Relaxed structures from a DFT study of Si2H6 adsorbed on α-cristobalite SiO2(101) with 2.4 OSiMe3 and 2.4 OH per nm²

They can include metastable forms and reference structures, such as a clean host or a free molecule. Learned potentials proposed many of the starting structures, and made any amorphous part.

A slab (C12H54O64Si38), relaxed in r2SCAN+rVV10 with the first 40 atoms held:
168
Lattice="12.8567 0 0 -2.0524 12.6918 0 0 0 33" pbc="T T F"
H 7.08 2.814 5
H 3.353 5.987 5
H -0.375 9.16 5
H 8.755 12.333 5
H 1.73 0.184 5.474
H 10.859 3.357 5.474
H 7.132 6.53 5.474
H 3.405 9.703 5.474
O 5.86 1.102 6.332
O 2.133 4.275 6.332
O 11.262 7.448 6.332
O 7.535 10.621 6.332
Si 6.589 2.542 6.355
Si 2.862 5.715 6.355
Si -0.866 8.888 6.355
Si 8.264 12.061 6.355
Si 2.254 0.294 6.843
O 9.267 0.518 6.773
Si 11.383 3.467 6.843
O 5.539 3.691 6.773
Si 7.656 6.64 6.843
O 1.812 6.864 6.773
Si 3.929 9.813 6.843
O 10.941 10.037 6.773
O 0 2.816 6.898
O 9.129 5.989 6.898
O 5.402 9.162 6.898
O 1.675 12.335 6.898
Si 5.232 0.017 7.345
O 2.383 1.84 7.29
Si 1.505 3.19 7.345
O 11.512 5.013 7.29
Si 10.634 6.363 7.345
O 7.785 8.186 7.29
Si 6.907 9.536 7.345
O 4.058 11.358 7.29
O 7.806 2.577 7.414
O 4.078 5.75 7.414
O 0.351 8.923 7.414
O 9.48 12.096 7.414
Si 9.104 1.721 7.836
Si 5.377 4.893 7.844
Si 1.649 8.069 7.838
O 10.41 2.671 7.866
O 6.682 5.846 7.866
O 2.957 9.016 7.865
Si 10.778 11.235 7.854
O -0.774 12.191 7.865
O 5.271 0.633 8.838
O 10.662 7.006 8.828
O 6.948 10.155 8.842
O 1.519 3.79 8.856
O 8.886 1.116 9.31
O 5.184 4.294 9.329
O 1.431 7.479 9.32
O 10.592 10.64 9.345
O 9.639 5.059 10.225
O 5.886 8.22 10.236
O 2.119 11.408 10.248
Si 4.84 0.186 10.327
O 0.497 1.885 10.334
Si 10.259 6.551 10.322
Si 6.516 9.705 10.331
Si 1.136 3.369 10.372
O 3.646 6.926 10.65
O 11.102 0.566 10.654
O 7.395 3.77 10.705
Si 9.603 1.148 10.752
Si 5.884 4.326 10.784
Si 2.152 7.519 10.762
O -0.105 10.089 10.793
Si -1.615 10.661 10.829
O 3.741 1.215 10.904
O 9.144 7.545 10.936
O 5.401 10.715 10.921
O 0.037 4.376 11.004
O 6.124 0.232 11.301
Si 12.551 0.871 11.307
O 9.693 2.658 11.331
O 2.435 3.432 11.329
Si 8.89 4.056 11.254
O 11.56 6.61 11.269
Si 5.115 7.223 11.253
O 7.775 9.746 11.336
Si 1.397 10.411 11.306
O 5.933 5.835 11.374
O 2.228 9.024 11.355
O -1.548 12.171 11.415
O 8.733 0.225 11.74
O 5.03 3.384 11.769
O 1.302 6.59 11.758
O 10.348 9.739 11.804
Si 5.32 12.049 11.837
Si 3.666 2.521 11.854
Si -0.07 5.745 11.865
Si 9 8.85 11.891
O 12.428 1.458 12.819
O 8.915 4.654 12.759
O 5.054 7.835 12.754
O 1.441 11.02 12.808
H 12.047 2.335 12.933
H 8.456 5.481 12.93
H 4.664 8.706 12.88
H 1.003 11.858 12.986
O 3.454 2.044 13.374
O -0.306 5.439 13.425
O 8.723 8.378 13.395
H -0.051 8.526 13.381
O 5.125 11.65 13.38
H 7.665 2.064 13.645
H 5.959 1.718 13.935
H 11.138 8.206 13.857
H 4.022 5.049 14.08
C -0.685 8.167 14.196
H 1.565 -0.001 14.348
H 1.119 3.884 14.306
H 10.418 11.257 14.327
H 9.824 0.258 14.42
C 6.959 1.638 14.363
H 6.929 6.004 14.368
H 2.277 6.881 14.412
H 6.335 9.826 14.381
H 5.376 4.065 14.637
Si -0.141 6.475 14.731
Si 3.275 2.801 14.849
C 4.337 4.332 14.842
Si 5.36 12.566 14.757
H 0.904 2.241 14.876
Si 8.078 8.123 14.901
C 1.469 3.16 15.041
H 8.535 5.64 15.043
H -0.574 8.879 15.016
C 7.681 6.315 15.101
H 5.638 8.395 15.134
C 6.494 9.07 15.149
Si -1.449 11.942 15.193
C 7.161 12.555 15.237
H 7 2.264 15.259
C 1.638 6.63 15.261
H 7.542 11.568 15.5
H 2.037 5.735 15.734
H 3.232 11.781 15.706
H 4.307 4.844 15.807
H 10.623 5.696 15.797
H 1.229 3.536 16.038
H 1.715 7.452 15.98
H -0.682 10.92 15.955
C 4.268 11.8 16.05
H 9.357 0.518 16.1
H 3.326 0.668 16.117
C 11.675 5.739 16.084
H 7.223 6.176 16.085
H 10.261 8.167 16.125
H 6.514 9.573 16.118
H 9.489 9.754 16.107
H 4.89 1.479 16.203
C 3.813 1.641 16.199
H 11.647 1.726 16.225
C 9.303 8.68 16.187
H 4.569 10.77 16.243
H 11.999 4.717 16.296
Si 12.455 0.623 16.799
H 11.75 6.314 17.01
H 4.302 12.346 16.995
H 3.535 2.065 17.168
H 8.884 8.493 17.18
H 0.66 1.214 17.657
H 9.528 12.481 17.666

A slab (C12H54O64Si38), relaxed in r2SCAN+rVV10 with the first 40 atoms held:
168
Lattice="12.8567 0 0 -2.0524 12.6918 0 0 0 33" pbc="T T F"
H 7.08 2.814 5
H 3.353 5.987 5
H -0.375 9.16 5
H 8.755 12.333 5
H 1.73 0.184 5.474
H 10.859 3.357 5.474
H 7.132 6.53 5.474
H 3.405 9.703 5.474
O 5.86 1.102 6.332
O 2.133 4.275 6.332
O 11.262 7.448 6.332
O 7.535 10.621 6.332
Si 6.589 2.542 6.355
Si 2.862 5.715 6.355
Si -0.866 8.888 6.355
Si 8.264 12.061 6.355
Si 2.254 0.294 6.843
O 9.267 0.518 6.773
Si 11.383 3.467 6.843
O 5.539 3.691 6.773
Si 7.656 6.64 6.843
O 1.812 6.864 6.773
Si 3.929 9.813 6.843
O 10.941 10.037 6.773
O 0 2.816 6.898
O 9.129 5.989 6.898
O 5.402 9.162 6.898
O 1.675 12.335 6.898
Si 5.232 0.017 7.345
O 2.383 1.84 7.29
Si 1.505 3.19 7.345
O 11.512 5.013 7.29
Si 10.634 6.363 7.345
O 7.785 8.186 7.29
Si 6.907 9.536 7.345
O 4.058 11.358 7.29
O 7.806 2.577 7.414
O 4.078 5.75 7.414
O 0.351 8.923 7.414
O 9.48 12.096 7.414
Si 9.104 1.722 7.834
Si 5.377 4.892 7.845
Si 1.648 8.068 7.84
O 10.411 2.672 7.866
O 6.681 5.846 7.866
O 2.956 9.016 7.866
Si 10.778 11.235 7.854
O -0.774 12.19 7.865
O 5.264 0.631 8.84
O 1.53 3.797 8.85
O 10.671 7.006 8.828
O 6.93 10.157 8.843
O 8.89 1.12 9.309
O 5.184 4.293 9.33
O 1.433 7.478 9.323
O 10.591 10.636 9.343
O 9.63 5.055 10.204
O 5.875 8.223 10.247
Si 4.844 0.184 10.333
O 0.521 1.87 10.309
Si 10.257 6.542 10.317
Si 6.508 9.707 10.337
O 2.129 11.402 10.263
Si 1.143 3.36 10.358
O 11.115 0.581 10.646
Si 9.614 1.156 10.747
O 7.391 3.768 10.712
O 3.64 6.921 10.666
Si 5.88 4.324 10.787
Si 2.143 7.511 10.77
O -0.104 10.085 10.787
Si -1.615 10.655 10.826
O 3.743 1.206 10.923
O 9.143 7.539 10.925
O 0.032 4.36 10.976
O 5.403 10.712 10.957
Si 8.889 4.061 11.248
O 6.135 0.238 11.297
Si 12.568 0.873 11.296
O 9.695 2.664 11.332
O 2.437 3.434 11.32
O 11.549 6.585 11.279
Si 5.11 7.221 11.263
O 7.782 9.748 11.322
Si 1.394 10.405 11.312
O 5.93 5.834 11.377
O 2.217 9.014 11.37
O -1.548 12.165 11.411
O 8.751 0.225 11.729
O 5.026 3.38 11.771
O 1.289 6.577 11.759
O 10.352 9.727 11.799
Si 5.33 12.065 11.848
Si 3.66 2.521 11.861
Si -0.074 5.716 11.856
Si 8.999 8.845 11.878
O 8.924 4.679 12.745
O 12.465 1.472 12.801
O 5.057 7.827 12.767
O 1.423 11.014 12.816
H 12.088 2.349 12.921
H 8.446 5.497 12.908
H 4.667 8.698 12.894
H 1.036 11.882 12.971
O 3.425 2.058 13.381
O -0.299 5.361 13.408
O 8.708 8.365 13.377
O 5.146 11.719 13.405
H -0.104 8.477 13.466
H 7.725 2.143 13.561
H 11.065 8.063 13.786
H 6.031 1.803 13.919
H 3.847 5.091 14.001
H 6.8 6.064 14.25
C -0.789 8.054 14.207
H 1.687 0.009 14.35
H 9.923 0.298 14.275
C 7.046 1.737 14.315
H 6.358 9.889 14.308
H 10.9 10.886 14.289
H 0.983 3.722 14.41
H 5.264 4.179 14.525
H 2.18 6.908 14.563
Si -0.225 6.369 14.74
Si 5.464 12.675 14.742
C 4.223 4.409 14.768
Si 3.249 2.823 14.853
Si 8.021 8.12 14.867
H 8.346 5.619 15.014
C 7.522 6.334 15.027
H 0.914 2.113 15.12
H -0.789 8.73 15.064
C 6.502 9.166 15.11
C 7.287 12.654 15.136
H 7.116 2.39 15.189
C 1.436 3.07 15.158
H 5.608 8.543 15.159
Si -1.234 11.826 15.176
C 1.516 6.571 15.364
H 7.656 11.67 15.427
H 4.212 4.947 15.719
H 10.506 5.523 15.671
H 1.938 5.669 15.8
H 3.382 11.919 15.807
H 10.637 12.683 15.884
H 9.547 0.651 15.959
C 11.538 5.581 16.02
H 7.003 6.21 15.982
H 6.581 9.72 16.047
H 3.543 0.707 16.1
H 1.264 3.508 16.144
H 1.516 7.349 16.134
H 9.559 9.628 16.076
H 1.299 10.126 16.106
C 4.429 11.966 16.112
C 3.929 1.725 16.188
H 5.016 1.671 16.173
H 11.874 4.562 16.224
H 10.158 7.97 16.156
C 9.259 8.582 16.177
H 4.745 10.95 16.352
Si 0.097 10.714 16.752
H 11.55 6.135 16.962
H 4.487 12.564 17.024
H 3.624 2.104 17.167
H 8.797 8.466 17.162
H -0.66 9.621 17.418
H 0.545 11.666 17.802

A slab (C12H54O64Si38), relaxed in r2SCAN+rVV10 with the first 40 atoms held:
168
Lattice="12.8567 0 0 -2.0524 12.6918 0 0 0 33" pbc="T T F"
H 7.08 2.814 5
H 3.353 5.987 5
H -0.375 9.16 5
H 8.755 12.333 5
H 1.73 0.184 5.474
H 10.859 3.357 5.474
H 7.132 6.53 5.474
H 3.405 9.703 5.474
O 5.86 1.102 6.332
O 2.133 4.275 6.332
O 11.262 7.448 6.332
O 7.535 10.621 6.332
Si 6.589 2.542 6.355
Si 2.862 5.715 6.355
Si -0.866 8.888 6.355
Si 8.264 12.061 6.355
Si 2.254 0.294 6.843
O 9.267 0.518 6.773
Si 11.383 3.467 6.843
O 5.539 3.691 6.773
Si 7.656 6.64 6.843
O 1.812 6.864 6.773
Si 3.929 9.813 6.843
O 10.941 10.037 6.773
O 0 2.816 6.898
O 9.129 5.989 6.898
O 5.402 9.162 6.898
O 1.675 12.335 6.898
Si 5.232 0.017 7.345
O 2.383 1.84 7.29
Si 1.505 3.19 7.345
O 11.512 5.013 7.29
Si 10.634 6.363 7.345
O 7.785 8.186 7.29
Si 6.907 9.536 7.345
O 4.058 11.358 7.29
O 7.806 2.577 7.414
O 4.078 5.75 7.414
O 0.351 8.923 7.414
O 9.48 12.096 7.414
Si 9.105 1.722 7.834
Si 5.377 4.892 7.845
Si 1.648 8.068 7.84
O 10.411 2.672 7.866
O 6.681 5.846 7.866
O 2.956 9.016 7.866
Si 10.778 11.235 7.853
O -0.774 12.19 7.865
O 5.264 0.631 8.84
O 10.67 7.005 8.829
O 6.93 10.157 8.843
O 1.531 3.797 8.85
O 8.891 1.12 9.31
O 5.185 4.294 9.33
O 1.432 7.478 9.323
O 10.59 10.637 9.343
O 9.633 5.054 10.208
O 5.879 8.223 10.249
Si 4.847 0.184 10.334
O 0.524 1.87 10.311
Si 10.26 6.542 10.319
Si 6.511 9.707 10.338
O 2.134 11.402 10.266
Si 1.146 3.36 10.359
O 11.118 0.581 10.645
Si 9.617 1.155 10.747
O 7.393 3.769 10.712
O 3.641 6.921 10.661
Si 5.882 4.324 10.788
Si 2.144 7.51 10.769
O -0.101 10.085 10.78
Si -1.612 10.655 10.824
O 3.746 1.205 10.926
O 9.146 7.538 10.931
O 0.034 4.359 10.978
O 5.406 10.711 10.959
Si 8.89 4.06 11.25
O 6.14 0.24 11.295
Si 12.571 0.872 11.296
O 9.696 2.663 11.333
O 2.44 3.434 11.32
O 11.554 6.586 11.278
Si 5.111 7.22 11.262
O 7.786 9.749 11.321
Si 1.395 10.404 11.311
O 5.93 5.833 11.378
O 2.219 9.012 11.371
O -1.545 12.164 11.411
O 8.755 0.224 11.73
O 5.029 3.38 11.772
O 1.293 6.576 11.76
O 10.356 9.726 11.799
Si 5.333 12.065 11.849
Si 3.663 2.521 11.863
Si -0.071 5.715 11.857
Si 9.003 8.846 11.88
O 8.925 4.675 12.749
O 12.468 1.468 12.803
O 5.053 7.827 12.766
O 1.418 11.011 12.816
H 12.096 2.348 12.924
H 8.447 5.492 12.915
H 4.653 8.693 12.893
H 1.034 11.88 12.969
O 3.429 2.061 13.384
O -0.296 5.363 13.409
O 8.713 8.376 13.382
O 5.146 11.722 13.406
H -0.104 8.479 13.468
H 7.738 2.148 13.572
H 11.066 8.064 13.789
H 6.043 1.809 13.93
H 3.854 5.095 14.009
C -0.788 8.056 14.209
H 9.926 0.329 14.279
C 7.059 1.738 14.325
H 6.815 6.063 14.261
H 6.343 9.878 14.309
H 10.906 10.895 14.289
H 1.695 0.017 14.351
H 0.99 3.726 14.409
H 5.271 4.182 14.533
H 2.183 6.914 14.558
Si -0.22 6.372 14.741
Si 5.473 12.674 14.743
C 4.23 4.411 14.775
Si 3.254 2.826 14.856
Si 8.026 8.127 14.871
H 8.371 5.63 15.012
C 7.542 6.337 15.033
H 0.917 2.119 15.122
H -0.788 8.732 15.066
C 6.497 9.159 15.113
C 7.298 12.643 15.128
H 7.13 2.388 15.202
C 1.441 3.075 15.158
H 5.61 8.526 15.165
Si -1.225 11.832 15.177
C 1.522 6.577 15.361
H 7.675 11.65 15.372
H 4.218 4.946 15.727
H 10.515 5.517 15.675
H 1.947 5.676 15.796
H 3.39 11.929 15.814
H 10.648 12.688 15.89
H 9.56 0.605 15.98
C 11.547 5.583 16.024
H 7.03 6.209 15.991
H 6.572 9.716 16.048
H 3.533 0.713 16.112
H 1.268 3.515 16.143
H 1.522 7.355 16.13
H 9.557 9.645 16.078
H 1.309 10.126 16.099
C 4.439 11.966 16.116
C 3.931 1.726 16.191
H 5.018 1.662 16.171
H 11.889 4.566 16.233
H 10.161 7.989 16.167
C 9.259 8.598 16.183
H 4.747 10.947 16.351
Si 0.107 10.712 16.747
H 11.556 6.14 16.963
H 4.505 12.562 17.029
H 3.636 2.115 17.17
H 8.795 8.486 17.167
H -0.649 9.617 17.411
H 0.557 11.66 17.801

A slab (C12H54O64Si38), relaxed in r2SCAN+rVV10 with the first 40 atoms held:
168
Lattice="12.8567 0 0 -2.0524 12.6918 0 0 0 33" pbc="T T F"
H 7.08 2.814 5
H 3.353 5.987 5
H -0.375 9.16 5
H 8.755 12.333 5
H 1.73 0.184 5.474
H 10.859 3.357 5.474
H 7.132 6.53 5.474
H 3.405 9.703 5.474
O 5.86 1.102 6.332
O 2.133 4.275 6.332
O 11.262 7.448 6.332
O 7.535 10.621 6.332
Si 6.589 2.542 6.355
Si 2.862 5.715 6.355
Si -0.866 8.888 6.355
Si 8.264 12.061 6.355
Si 2.254 0.294 6.843
O 9.267 0.518 6.773
Si 11.383 3.467 6.843
O 5.539 3.691 6.773
Si 7.656 6.64 6.843
O 1.812 6.864 6.773
Si 3.929 9.813 6.843
O 10.941 10.037 6.773
O 0 2.816 6.898
O 9.129 5.989 6.898
O 5.402 9.162 6.898
O 1.675 12.335 6.898
Si 5.232 0.017 7.345
O 2.383 1.84 7.29
Si 1.505 3.19 7.345
O 11.512 5.013 7.29
Si 10.634 6.363 7.345
O 7.785 8.186 7.29
Si 6.907 9.536 7.345
O 4.058 11.358 7.29
O 7.806 2.577 7.414
O 4.078 5.75 7.414
O 0.351 8.923 7.414
O 9.48 12.096 7.414
Si 9.105 1.722 7.835
Si 5.377 4.892 7.845
Si 1.649 8.068 7.84
O 10.411 2.672 7.866
O 6.681 5.846 7.866
O 2.956 9.016 7.866
Si 10.778 11.235 7.853
O -0.774 12.19 7.865
O 5.264 0.631 8.84
O 10.67 7.005 8.829
O 6.931 10.157 8.844
O 1.531 3.797 8.851
O 8.892 1.12 9.31
O 5.185 4.294 9.33
O 1.433 7.478 9.322
O 10.591 10.636 9.342
O 9.639 5.052 10.208
O 5.885 8.219 10.249
Si 4.851 0.182 10.334
O 0.53 1.868 10.311
Si 10.264 6.54 10.32
Si 6.515 9.705 10.338
O 2.138 11.399 10.265
Si 1.149 3.358 10.36
O 11.121 0.582 10.643
Si 9.619 1.154 10.747
O 7.396 3.77 10.707
O 3.645 6.922 10.657
Si 5.884 4.322 10.786
Si 2.147 7.509 10.767
O -0.098 10.085 10.777
Si -1.609 10.653 10.823
O 3.749 1.2 10.929
O 9.15 7.533 10.935
O 0.038 4.355 10.983
O 5.409 10.706 10.962
Si 8.893 4.059 11.249
O 6.145 0.237 11.294
Si 12.574 0.871 11.296
O 9.696 2.661 11.334
O 2.446 3.431 11.319
O 11.56 6.584 11.276
Si 5.113 7.219 11.261
O 7.791 9.747 11.319
Si 1.398 10.403 11.31
O 5.931 5.831 11.379
O 2.22 9.011 11.371
O -1.544 12.162 11.411
O 8.76 0.219 11.729
O 5.035 3.375 11.77
O 1.299 6.572 11.758
O 10.361 9.723 11.798
Si 5.337 12.062 11.849
Si 3.667 2.519 11.863
Si -0.067 5.714 11.858
Si 9.007 8.844 11.881
O 8.925 4.674 12.748
O 12.47 1.467 12.803
O 5.053 7.826 12.765
O 1.42 11.01 12.814
H 12.1 2.347 12.923
H 8.447 5.492 12.913
H 4.655 8.693 12.892
H 1.029 11.877 12.968
O 3.434 2.061 13.385
O -0.291 5.367 13.411
O 8.716 8.376 13.383
O 5.149 11.719 13.407
H -0.097 8.484 13.464
H 7.744 2.143 13.57
H 11.073 8.069 13.788
H 6.05 1.808 13.931
H 3.864 5.096 14.004
C -0.779 8.062 14.207
H 9.931 0.324 14.281
C 7.065 1.736 14.324
H 6.825 6.059 14.272
H 6.346 9.875 14.316
H 10.907 10.901 14.29
H 1.699 0.021 14.352
H 0.999 3.733 14.41
H 5.28 4.183 14.528
H 2.193 6.917 14.549
Si -0.211 6.379 14.74
Si 5.477 12.671 14.744
C 4.239 4.413 14.77
Si 3.262 2.829 14.855
Si 8.034 8.126 14.874
H 8.386 5.63 15.013
C 7.556 6.335 15.039
H 0.924 2.126 15.123
H -0.778 8.74 15.062
C 6.501 9.153 15.117
C 7.301 12.637 15.129
H 7.139 2.387 15.2
C 1.449 3.081 15.159
H 5.616 8.517 15.166
Si -1.223 11.839 15.178
C 1.534 6.584 15.355
H 7.676 11.642 15.371
H 4.228 4.95 15.722
H 10.527 5.527 15.685
H 1.959 5.684 15.793
H 3.393 11.928 15.813
H 12.703 0.005 15.889
H 9.565 0.596 15.983
C 11.561 5.593 16.029
H 7.051 6.206 16.001
H 3.543 0.717 16.113
H 1.278 3.521 16.144
H 1.538 7.365 16.121
H 6.573 9.706 16.055
H 9.562 9.651 16.076
H 1.306 10.13 16.107
C 4.441 11.965 16.116
C 3.94 1.731 16.192
H 5.026 1.668 16.172
H 11.904 4.577 16.239
H 10.172 7.998 16.165
C 9.268 8.604 16.182
H 4.749 10.946 16.352
Si 0.106 10.721 16.752
H 11.574 6.153 16.967
H 4.506 12.56 17.029
H 3.644 2.119 17.17
H 8.807 8.491 17.168
H -0.653 9.629 17.42
H 0.557 11.672 17.802
